Relaxed crystal structures

NiB2O4 (C2), relaxed in r2SCAN+U:
{"group": "C2", "cell": {"a": 5.839, "b": 6.44, "c": 4.134, "beta": 132.47}, "sites": [["Ni", "2a", 0, 0, 0], ["B", "2a", 0, 0.5478, 0], ["B", "2b", 0, 0.2946, 0.5], ["O", "4c", 0.1482, 0.4237, 0.3937], ["O", "4c", 0.2462, 0.1764, 0.9024]]}
